Relaxed structures: amorphous Ga36Zn25Sn21In18 oxide

A learned potential made each cell by melting and quenching, and DFT then relaxed it at 0 K.

A cell of the glass, with its volume free (Ga15In7O61Sn9Zn10), relaxed in r2SCAN+rVV10:
102
Lattice="10.7404 0 0 0 10.7404 0 0 0 10.7404" pbc="T T T"
Zn 10.404 1.323 0.115
O 0.69 7.227 0.197
Ga 6.973 0.166 0.281
O 8.884 8.441 0.258
Sn 5.179 3.182 0.445
O 3.543 7.855 0.504
O 0.247 10.225 0.509
O 1.145 4.606 0.647
Ga 4.189 9.563 0.689
O 6.598 1.857 1.024
Sn 4.77 6.343 1.006
O 6.007 9.563 1.099
Zn 7.952 5.144 1.197
O 8.505 0.21 1.307
Ga 1.668 2.97 1.434
O 5.935 4.749 1.593
O 3.65 2.957 1.72
O 10.279 2.231 1.93
Sn 1.074 6.267 1.874
Sn 9.869 9.553 1.976
O 3.296 10.421 2.016
Ga 8.314 1.912 2.175
O 2.941 5.989 2.419
O 8.258 3.746 2.616
O 7.754 6.514 2.591
O 5.17 7.363 2.69
In 6.75 8.668 2.833
O 0.289 7.926 2.877
O 10.471 5.421 3.119
O 1.739 3.016 3.278
Zn 10.215 3.542 3.463
O 8.654 8.847 3.484
O 0.056 10.546 3.509
Ga 3.678 3.077 3.666
In 6.726 4.641 3.722
O 7.959 1.097 3.814
Sn 3.988 10.341 3.832
Sn 9.268 6.868 3.884
Zn 1.06 1.376 3.963
O 4.774 1.527 3.988
O 4.667 4.658 4.033
Sn 3.953 6.531 4.069
O 5.885 9.956 4.301
O 3.127 8.474 4.411
In 0.98 9.021 4.729
O 2.446 0.283 4.957
Zn 9.426 0.65 5.002
Sn 6.463 1.188 5.177
O 10.367 2.43 5.162
O 6.759 3.193 5.248
O 7.902 5.87 5.175
O 3.108 2.963 5.503
O 5.324 7.23 5.488
O 10.064 7.666 5.528
O 2.944 6.176 5.768
O 0.765 4.948 5.888
O 10.598 10.226 6.106
O 7.909 0.316 6.436
Ga 3.143 1.347 6.401
Ga 6.868 6.896 6.408
Ga 2.628 4.448 6.501
Zn 7.729 4.118 6.595
Sn 3.674 7.925 6.604
Ga 0.004 3.454 6.688
O 1.662 8.364 6.751
Zn 8.978 9.236 6.835
O 4.506 9.649 6.82
O 5.015 1.29 6.941
In 0.316 6.592 7.045
O 7.503 8.22 7.491
O 1.581 3.179 7.639
Ga 0.887 10.082 7.649
O 9.391 4.257 7.677
O 6.756 5.61 7.727
O 2.209 0.612 7.779
O 7.348 2.538 7.844
O 4.068 4.383 7.806
Zn 5.381 2.882 8.093
Ga 5.197 10.511 8.241
Ga 8.293 0.895 8.282
O 4.101 7.148 8.38
O 9.731 10.265 8.538
O 1.472 5.736 8.705
O 9.926 7.371 8.663
Ga 5.205 5.586 8.857
O 6.823 0.019 9.171
Ga 8.209 3.632 9.198
O 1.376 9.19 9.2
In 2.438 3.869 9.418
In 7.927 7.218 9.402
In 2.397 7.449 9.578
Zn 2.699 0.852 9.676
O 9.029 2.003 9.694
O 4.108 2.358 9.658
O 6.327 3.968 9.699
O 4.116 10.288 9.747
Zn 10.61 5.691 9.903
Ga 10.383 8.935 9.927
O 8.772 5.179 10.224
O 6.092 6.746 10.243
O 3.958 5.075 10.408
O 1.512 2.107 10.528

A cell of the glass, with its volume free (Ga14In8O59Sn8Zn10), relaxed in r2SCAN+rVV10:
99
Lattice="10.6169 0 0 0 10.6169 0 0 0 10.6169" pbc="T T T"
Ga 8.259 7.347 0.021
O 3.995 8.997 0.128
O 6.482 0.662 0.212
Ga 4.895 2.017 0.249
Ga 0.513 6.392 0.283
O 6.339 3.345 0.379
O 9.465 0.341 0.637
O 1.584 0.277 0.691
O 7.829 5.632 0.668
O 6.88 8.328 0.752
Zn 0.298 9.334 0.782
Sn 0.092 1.78 1.168
Zn 3.295 4.86 1.158
O 9.694 7.784 1.18
O 9.269 3.301 1.384
In 6.036 6.55 1.629
O 4.131 1.298 1.784
Ga 7.461 3.463 1.831
In 3.266 9.896 1.817
O 1.413 2.974 2.021
O 1.049 5.829 1.978
Zn 6.278 0.328 2.129
O 4.071 6.59 2.324
O 1.484 8.753 2.531
Zn 8.572 8.444 2.619
O 3.998 3.913 2.783
Zn 0.126 4.221 2.909
O 6.85 2.086 2.989
O 10.362 0.797 3.105
O 6.947 4.759 3.073
O 5.014 9.76 3.09
Sn 2.893 2.356 3.276
Ga 0.729 7.062 3.309
O 7.665 10.01 3.288
O 7.129 7.306 3.389
O 2.554 0.377 3.628
In 8.464 1.193 3.977
O 10.04 5.774 4.038
Ga 3.844 6.522 4.11
O 10.117 8.384 4.092
Ga 6.252 8.748 4.098
Sn 0.834 10.007 4.085
O 9.384 3.266 4.246
In 5.555 3.558 4.255
O 1.516 3.188 4.634
Sn 8.261 5.079 4.621
Zn 4.348 0.103 4.671
O 2.014 6.551 4.696
O 4.304 2.05 4.95
O 4.643 7.946 5.004
O 4.339 5.077 5.164
O 1.826 9.077 5.614
O 0.675 0.667 5.687
O 7.046 3.951 5.738
Zn 1.776 4.734 5.661
O 6.348 9.725 5.695
Sn 10.515 2.468 5.785
Ga 9.554 7.701 5.767
O 8.706 1.424 6.049
O 8.171 6.534 5.978
Ga 1.963 7.402 6.521
O 9.123 9.285 6.543
O 3.914 10.459 6.579
Ga 2.026 10.592 6.781
Sn 4.942 8.648 6.924
O 0.201 4.003 6.957
Ga 4.438 5.347 6.974
O 0.224 7.268 7.043
Sn 7.625 10.501 7.128
O 2.547 5.538 7.257
In 4.448 1.827 7.37
O 5.519 6.751 7.429
O 6.467 1.483 7.538
O 2.33 1.86 7.557
Zn 7.377 3.19 7.553
Zn 7.422 6.498 7.799
O 3.183 8.084 7.786
O 4.914 3.846 7.89
O 6.215 9.345 8.274
In 10.201 8.852 8.438
O 1.24 10.201 8.418
In 1.237 4.286 8.785
O 7.213 4.805 8.757
O 8.731 10.443 8.785
O 8.633 7.524 8.901
O 8.556 2.638 9.267
O 4.125 0.977 9.439
Sn 2.137 1.053 9.47
Ga 5.445 4.487 9.662
O 10.203 5.192 9.814
In 3.223 7.371 9.774
O 0.852 2.497 9.934
Ga 8.575 4.337 10.039
O 0.983 8.019 10.039
Ga 8.188 1.014 10.052
Zn 5.801 9.483 10.146
O 2.17 5.609 10.201
O 3.882 3.531 10.373
O 4.959 6.136 10.373

A cell of the glass, with its volume free (Ga15In7O59Sn8Zn10), relaxed in r2SCAN+rVV10:
99
Lattice="10.7291 0 0 0 10.7291 0 0 0 10.7291" pbc="T T T"
O 0.642 2.819 0.189
O 9.015 4.679 0.239
Ga 7.543 8.495 0.39
O 1.418 8.738 0.728
O 5.579 4.606 0.794
O 3.49 6.619 0.754
O 3.59 2.526 0.954
Zn 8.01 0.531 1.185
Ga 1.847 1.889 1.321
In 5.425 6.61 1.45
O 4.218 9.842 1.364
O 10.355 6.722 1.513
In 9.874 3.413 1.605
Sn 1.66 6.865 1.619
O 7.483 6.976 1.577
Ga 2.446 9.755 1.925
O 9.444 1.409 2.014
O 7.191 9.571 2.017
O 6.396 1.769 2.166
Sn 5.006 3.258 2.188
Zn 5.45 0.114 2.392
Ga 8.863 6.264 2.451
O 1.67 0.531 2.597
O 0.76 2.841 2.933
O 2.426 8.254 2.95
O 8.968 4.5 3.155
O 1.829 5.731 3.246
O 6.184 4.175 3.51
O 5.534 7.197 3.501
Ga 6.572 8.717 3.583
Sn 10.626 0.967 3.667
O 3.687 2.982 3.741
Zn 7.433 2.626 3.845
O 10.306 9.76 3.806
O 8.983 6.94 4.184
O 5.427 10.123 4.183
In 1.719 4.036 4.383
O 8.883 1.622 4.725
In 2.464 7.319 4.713
Ga 9.212 5.163 4.912
In 5.688 5.616 4.958
O 7.641 9.218 5.055
Sn 9.544 8.607 5.222
O 6.22 1.903 5.344
Ga 4.391 2.558 5.424
O 3.581 5.769 5.435
O 0.635 1.487 5.553
O 0.105 4.882 5.639
O 0.608 7.734 5.65
O 7.627 5.026 5.76
Sn 6.484 10.702 5.847
O 3.074 8.762 6.129
O 2.517 3.52 6.226
O 3.679 1.164 6.373
O 5.088 3.926 6.515
Sn 9.515 1.45 6.681
O 5.822 6.674 6.741
O 9.955 10.097 6.717
Zn 6.906 3.463 6.802
Zn 4.636 8.001 6.752
Zn 1.289 9.235 6.786
O 9.024 7.494 7.041
Sn 1.925 1.837 7.181
Ga 3.567 4.905 7.162
O 5.639 9.6 7.217
In 0.231 6.337 7.259
O 8.648 3.122 7.366
Zn 7.523 6.337 7.438
O 7.668 0.598 7.481
Zn 3.93 10.357 7.543
O 2.112 5.794 7.99
O 2.032 10.64 7.965
O 0.142 2.028 8.101
O 0.589 8.229 8.467
In 9.289 9.117 8.543
O 2.735 2.798 8.832
O 7.19 4.893 8.763
O 10.206 5.078 8.79
O 4.301 5.346 8.935
Ga 6.889 1.038 9.227
Ga 8.712 3.872 9.166
O 3.256 8.462 9.343
O 4.879 0.177 9.428
Zn 1.289 4.104 9.436
O 5.604 2.511 9.47
Ga 2.969 6.542 9.605
Ga 5.67 4.372 9.666
Sn 1.476 9.64 9.689
Zn 10.254 1.5 9.911
Ga 3.838 1.719 9.927
O 8.371 2.144 9.948
O 10.347 10.367 9.854
O 8.839 7.676 9.995
O 7.573 10.283 10.231
Ga 4.628 9.297 10.345
Ga 10.01 6.216 10.407
O 1.288 5.917 10.496
O 5.846 7.965 10.538
O 2.345 0.544 10.649

A cell of the glass, with its volume free (Ga15In7O61Sn9Zn10), relaxed in r2SCAN+rVV10:
102
Lattice="10.7209 0 0 0 10.7209 0 0 0 10.7209" pbc="T T T"
Sn 7.628 1.525 0.14
O 0.759 3.104 0.205
O 3.488 3.928 0.164
O 6.808 8.363 0.367
O 7.008 3.313 0.512
Ga 5.386 7.114 0.492
Sn 2.519 2.172 0.552
Sn 0.411 5.125 0.573
O 1.605 0.32 0.777
O 9.456 1.111 0.912
O 4.408 1.521 0.967
Zn 5.13 3.567 0.979
O 10.018 6.744 0.957
Ga 8.263 7.351 1.04
O 7.067 6.102 1.63
O 6.87 0.437 1.724
O 1.505 8.251 1.759
O 9.82 4.109 1.874
O 4.601 6.787 2.113
O 9.07 8.626 2.165
In 7.766 4.156 2.34
O 1.45 5.551 2.303
Ga 5.154 0.64 2.426
O 1.856 2.505 2.449
Sn 10.456 2.342 2.54
Zn 2.796 6.86 2.639
In 8.603 10.526 2.612
Ga 10.594 7.604 2.666
O 4.172 9.816 2.665
In 1.931 10.102 2.653
O 5.612 3.992 2.796
O 10.599 0.429 3.248
O 8.493 2.26 3.301
Ga 5.927 6.16 3.397
O 5.37 1.475 4.114
Zn 0.832 5.074 4.082
O 7.453 5.232 4.099
O 10.096 6.39 4.055
O 6.255 7.901 4.087
Ga 4.623 8.744 4.13
O 0.447 8.741 4.213
O 2.456 0.497 4.302
Ga 2.204 2.295 4.275
O 0.516 3.143 4.41
O 3.04 7.821 4.429
Ga 5.12 3.59 4.547
O 8.109 10.276 4.627
O 4.686 5.434 4.735
In 7.448 1.546 5.009
Ga 8.692 5.931 5.183
In 10.277 10.39 5.279
O 3.442 3.139 5.362
Zn 4.049 0.521 5.496
O 1.793 5.806 5.638
O 5.069 9.668 5.709
O 6.492 3.261 5.804
Sn 1.397 7.819 5.782
In 7.035 8.893 5.928
O 9.582 1.454 6.214
Zn 10.478 3.15 6.175
Ga 3.684 6.024 6.168
O 9.507 4.77 6.394
O 7.836 7.009 6.449
O 1.073 9.671 6.576
O 2.675 1.145 6.782
O 9.072 9.511 6.995
O 7.147 0.969 7.088
O 5.067 6.911 7.092
O 2.694 7.511 7.323
O 10.698 7.044 7.433
Sn 3.08 2.935 7.542
O 1.105 3.567 7.59
Ga 8.887 0.523 7.831
Sn 6.808 2.885 7.754
O 3.406 4.893 7.767
Zn 1.455 5.728 7.982
Ga 9.337 5.657 8.038
O 7.5 4.716 8.132
Sn 6.681 6.553 8.198
Ga 4.215 8.261 8.227
O 6.254 8.652 8.238
Sn 1.821 10.626 8.18
O 4.954 2.545 8.344
Ga 9.845 8.475 8.414
O 0.032 0.824 8.644
O 3.667 9.999 8.589
O 8.447 2.15 8.996
In 10.548 2.833 9.114
O 8.547 7.133 9.052
O 2.629 1.667 9.275
Zn 4.541 0.85 9.41
O 0.747 9.113 9.382
O 10.05 4.785 9.493
O 8.835 9.964 9.518
Zn 3.68 5.459 9.715
Ga 7.054 9.465 9.655
O 6.36 0.441 9.781
O 5.66 5.88 9.825
O 1.709 6.04 9.991
O 3.891 7.726 10.077
Zn 1.949 7.965 10.517
Zn 10.646 10.592 10.546

A cell of the glass, with its volume free (Ga14In8O59Sn8Zn10), relaxed in r2SCAN+rVV10:
99
Lattice="10.6024 0 0 0 10.6024 0 0 0 10.6024" pbc="T T T"
O 6.534 2.541 0.133
Ga 8.634 5.19 0.189
O 5.156 0.221 0.347
O 1.417 2.032 0.434
O 1.795 6.392 0.415
Zn 1.372 8.333 0.397
Zn 3.633 6.795 0.707
O 3.629 8.746 0.676
In 5.412 4.328 0.923
O 8.794 3.452 1.032
O 6.949 5.769 0.959
O 6.464 8.474 1.146
O 0.643 9.854 1.145
Zn 8.177 9.382 1.17
O 8.929 0.609 1.271
O 9.662 6.218 1.454
Ga 0.685 5.363 1.566
Sn 7.641 2.007 1.793
Sn 4.989 9.786 2.014
Ga 1.929 2.307 2.175
O 4.359 5.71 2.182
Zn 5.999 6.9 2.372
O 0.671 3.708 2.508
O 6.324 3.375 2.671
O 9.195 8.748 2.704
O 6.564 0.472 2.869
O 3.402 3.203 2.863
Ga 0.044 10.052 2.919
O 3.777 0.409 3.147
O 1.583 6.132 3.184
In 8.876 6.743 3.195
O 0.874 1.248 3.321
O 4.895 8.295 3.279
Zn 4.813 2.096 3.749
O 8.547 2.127 3.666
Ga 10.292 2.703 3.822
Sn 3.288 5.064 3.82
O 1.57 9.23 3.865
O 6.984 6.315 4.003
O 9.149 4.601 4.118
Sn 7.139 4.159 4.393
Ga 1.61 7.505 4.52
Sn 7.644 0.573 4.699
O 9.613 10.408 4.657
O 5.054 4.541 4.816
O 10.198 7.123 4.823
Sn 2.851 10.456 4.907
O 3.39 6.776 4.985
O 6.403 2.218 5.108
In 5.622 7.941 5.141
O 7.282 9.161 5.052
O 2.01 4.377 5.279
O 3.806 1.63 5.543
In 0.033 5.022 5.578
Sn 9.173 8.669 5.674
O 10.535 2.743 5.754
O 4.064 9.219 5.961
O 1.534 0.483 6.33
In 2.104 2.592 6.34
O 7.294 4.734 6.387
O 1.481 7.868 6.404
Ga 5.45 5.042 6.562
O 7.977 0.608 6.714
Zn 5.328 2.004 6.752
O 5.289 6.829 6.941
Sn 3.333 7.477 7.035
In 10.019 1.051 7.134
O 8.318 7.484 7.1
O 9.951 9.483 7.296
O 10.12 5.331 7.499
O 4.757 3.739 7.589
Ga 8.309 5.658 7.748
Zn 1.301 9.403 7.837
O 2.697 5.774 8.016
Zn 7.12 10.309 8.332
O 6.22 1.538 8.425
O 2.108 3.153 8.353
O 2.947 8.624 8.626
Ga 9.231 8.281 8.692
O 5.776 8.957 8.832
O 0.736 0.445 8.863
Ga 3.626 4.406 8.898
O 3.645 0.738 8.972
O 9.263 1.985 8.98
In 0.879 5.967 8.99
Ga 7.588 2.674 9.108
O 7.675 4.481 9.092
O 0.364 7.967 9.261
Ga 2.075 1.601 9.379
O 8.361 6.762 9.486
Ga 4.191 9.6 9.622
O 8.471 9.648 9.686
Ga 4.992 1.718 9.906
O 4.731 5.822 9.929
In 6.357 7.265 9.944
O 10.556 4.698 10.309
Zn 10.114 0.111 10.363
O 3.988 3.252 10.362
Zn 10.278 2.804 10.528

A cell of the glass, with its volume free (Ga15In7O62Sn9Zn11), relaxed in r2SCAN+rVV10:
104
Lattice="10.9906 0 0 0 10.9906 0 0 0 10.9906" pbc="T T T"
O 3.303 6.02 0.012
O 8.857 2.214 0.288
In 1.266 6.335 0.313
Sn 8.275 0.333 0.369
Ga 6.241 8.427 0.397
O 7.902 9.262 0.659
O 9.42 4.783 0.943
O 4.704 9.093 0.976
Sn 0.493 9.378 0.989
O 0.605 2.482 1.137
Sn 7.474 5.431 1.077
O 5.952 6.716 1.059
O 10.11 10.851 1.185
O 6.516 0.738 1.361
Zn 3.968 7.281 1.447
O 2.023 8.08 1.401
Ga 5.822 2.445 1.651
In 3.704 10.738 1.718
O 1.61 10.639 2.095
Sn 10.623 3.826 2.202
O 0.82 5.553 2.227
O 6.587 4.013 2.278
O 4.243 1.734 2.526
Zn 0.341 1.006 2.603
O 8.234 6.389 2.771
O 10.751 8.455 2.845
O 9.841 2.174 3.137
O 3.513 6.687 3.318
O 3.687 9.626 3.444
Sn 10.095 6.697 3.603
In 1.813 8.733 3.613
Ga 2.104 5.572 3.797
O 2.009 3.751 3.925
Zn 6.96 5.227 3.883
O 10.218 4.654 4.039
Sn 3.326 2.191 4.242
O 1.518 1.307 4.443
Ga 8.768 2.634 4.521
O 0.982 6.888 4.65
O 7.318 1.465 4.659
O 6.134 6.656 4.849
O 6.33 9.518 4.837
O 8.836 9.379 4.905
Ga 4.333 6.834 5.025
Ga 4.547 9.855 4.996
O 4.654 3.311 5.241
O 7.724 4.06 5.16
Ga 7.461 7.956 5.231
Ga 7.651 10.76 5.17
Zn 0.608 3.333 5.349
O 9.059 6.817 5.374
O 1.34 9.786 5.354
O 4.134 0.629 5.494
Zn 10.515 9.445 5.741
O 3.089 5.663 5.768
O 3.859 8.395 5.902
Zn 6.388 2.788 5.956
O 9.832 2.638 6.051
Ga 1.408 0.51 6.222
Zn 9.273 4.801 6.244
O 1.759 2.44 6.791
Zn 3.613 3.939 6.755
O 0.328 4.891 6.847
In 1.466 6.708 6.814
O 7.835 10.986 7.021
O 10.751 0.084 7.117
O 7.284 7.984 7.136
Ga 4.274 0.765 7.35
Zn 9.338 7.416 7.371
O 0.055 8.276 7.393
O 7.264 2.781 7.739
In 9.08 1.549 7.754
Zn 3.62 8.934 7.806
O 5.13 10.178 7.754
O 2.614 10.917 7.763
O 4.568 2.405 8.002
O 8.702 5.663 7.952
Sn 7.02 9.678 8.305
Sn 1.005 3.608 8.394
O 2.763 4.488 8.383
O 2.808 7.333 8.361
O 5.246 5.215 8.527
Ga 10.647 9.918 8.635
In 6.894 6.45 8.714
O 10.088 3.033 8.912
O 8.983 8.959 8.907
Sn 5.971 3.335 9.153
Ga 3.596 5.885 9.228
O 6.139 8.253 9.511
Ga 2.156 0.365 9.559
O 9.71 0.418 9.552
O 1.262 1.944 9.608
O 6.987 0.134 9.72
In 9.378 4.793 9.787
O 0.474 5.112 9.805
O 1.005 9.951 9.965
O 7.255 4.457 10.201
Zn 5.361 0.629 10.51
O 8.212 6.626 10.467
Ga 10.575 1.873 10.579
Ga 9.011 8.218 10.616
O 3.555 0.254 10.675
O 5.245 2.615 10.842
O 10.715 7.812 10.983
